Relaxed surfaces of NbTi2H7 (P-3m1)

Miller indices refer to the conventional cell with roughly a = 3.1 Å, c = 7.7 Å. A slab's termination, or an adsorbate's site, needn't be the most stable one. Unless it was free, the lattice is the bulk crystal's, which may come from another functional.

A (0001) slab (28 H, 4 Nb and 8 Ti atoms), relaxed in r2SCAN:
40
Lattice="3.1591 0 0 0 5.4718 0 0 0 30.3345" pbc="T T F"
H 0 0.024 7.653
H 0 3.53 7.943
H 1.58 1.031 8.09
Ti 1.58 4.589 8.605
Ti 0 1.775 8.722
H 1.58 2.766 9.282
H 0 5.428 9.424
H 1.58 4.56 10.528
H 0 1.81 10.599
Nb 1.58 2.738 11.271
Nb 0 5.457 11.32
H 1.58 0.916 11.996
H 0 3.633 11.973
H 1.58 2.73 13.182
H 0 5.468 13.235
Ti 1.58 0.92 13.908
Ti 0 3.631 13.883
H 0 1.82 14.358
H 1.58 4.558 14.431
H 1.58 2.668 15.103
H 0 0.067 15.232
H 0 3.649 15.904
H 1.58 0.916 15.976
Ti 0 1.815 16.426
Ti 1.58 4.577 16.452
H 1.58 2.74 17.1
H 0 0.006 17.153
H 0 1.82 18.338
H 1.58 4.575 18.361
Nb 1.58 2.75 19.014
Nb 0 5.469 19.064
H 1.58 0.925 19.735
H 0 3.648 19.806
H 1.58 2.78 20.91
H 0 5.441 21.053
Ti 1.58 0.96 21.612
Ti 0 3.619 21.73
H 0 1.705 22.244
H 1.58 4.678 22.392
H 1.58 2.712 22.682

A (0001) slab (14 H, 2 Nb and 4 Ti atoms), relaxed in r2SCAN with the first 8 atoms held:
20
Lattice="3.1591 0 0 -1.5796 2.7359 0 0 0 29.5672" pbc="T T F"
H 1.58 0.912 11.985
H 0 0 13.204
Ti 1.58 0.912 13.902
H 0 1.824 14.4
H 0 0 15.167
H 1.58 0.912 15.934
Ti 0 1.824 16.433
H 0 0 17.131
H 0 0 7.598
H 1.58 0.912 8.342
Ti 0 1.824 8.637
H 0 0 9.405
H 0 1.824 10.558
Nb 0 0 11.279
H 0 1.824 18.352
Nb 0 0 19.032
H 1.58 0.912 19.778
H 0 0 21.08
Ti 1.58 0.912 21.661
H 0 1.824 22.471

A (10-11) slab (56 H, 8 Nb and 16 Ti atoms), relaxed in r2SCAN:
80
Lattice="6.3182 0 0 1.5796 8.2444 0 0 0 25.1034" pbc="T T F"
H 6.323 3.691 7.689
H 1.596 2.579 7.846
H 3.16 0.15 7.908
H 6.321 0.116 7.873
H 4.729 2.591 7.858
H 3.16 3.724 7.913
H 3.158 5.664 7.922
H 6.322 5.678 7.943
Ti 1.555 4.597 8.632
Ti 4.768 4.598 8.635
Ti 6.325 1.947 8.659
Ti 3.158 2.003 8.72
Nb 3.165 7.449 8.723
Nb 6.315 7.465 8.739
H 1.574 6.442 9.261
H 4.747 6.445 9.263
H 1.576 1.027 9.363
H 4.747 1.039 9.364
H 6.321 3.743 9.472
H 2.145 3.194 9.684
H 4.17 3.196 9.686
H 6.321 1.909 10.532
H 1.552 4.667 10.547
H 4.77 4.658 10.55
H 3.159 1.803 10.605
H 3.16 7.423 10.613
H 6.319 7.417 10.624
Ti 3.16 3.727 11.146
Ti 1.55 0.965 11.335
Ti 4.771 0.963 11.328
Ti 6.32 3.69 11.342
Nb 1.585 6.44 11.265
Nb 4.735 6.428 11.262
H 1.62 2.871 11.828
H 4.701 2.866 11.831
H 3.159 -0.001 11.868
H 3.157 5.482 11.881
H 6.322 5.497 11.901
H 1.581 8.241 11.966
H 6.328 1.953 12.439
H 3.15 1.752 12.664
H 3.158 3.709 13.138
H 6.318 3.706 13.235
H 1.581 6.467 13.222
H 4.735 6.452 13.202
H 1.539 0.834 13.275
H 4.776 0.839 13.273
Ti 3.158 0.015 13.762
Ti 1.609 2.74 13.768
Ti 4.706 2.742 13.775
Nb 3.154 5.509 13.838
Nb 6.322 5.521 13.842
Ti 1.579 8.223 13.958
H 6.318 1.902 14.499
H 1.579 4.526 14.491
H 4.738 4.532 14.48
H 3.157 1.796 14.572
H 3.187 7.282 14.556
H 6.287 7.292 14.553
H 1.014 0.511 15.419
H 5.307 0.509 15.418
H 4.736 8.206 15.632
H 1.583 2.678 15.741
H 4.73 2.666 15.74
H 3.165 5.507 15.842
H 6.31 5.504 15.84
Ti 6.319 1.702 16.383
Ti 3.153 1.758 16.445
Nb 1.573 4.5 16.38
Nb 4.742 4.485 16.364
Ti 3.183 7.353 16.471
Ti 6.289 7.351 16.469
H 4.748 1.114 17.245
H 3.157 3.589 17.231
H 6.317 3.555 17.196
H 1.58 6.285 17.181
H 4.735 6.271 17.16
H 1.579 8.225 17.19
H 1.563 1.126 17.258
H 3.154 0.014 17.414
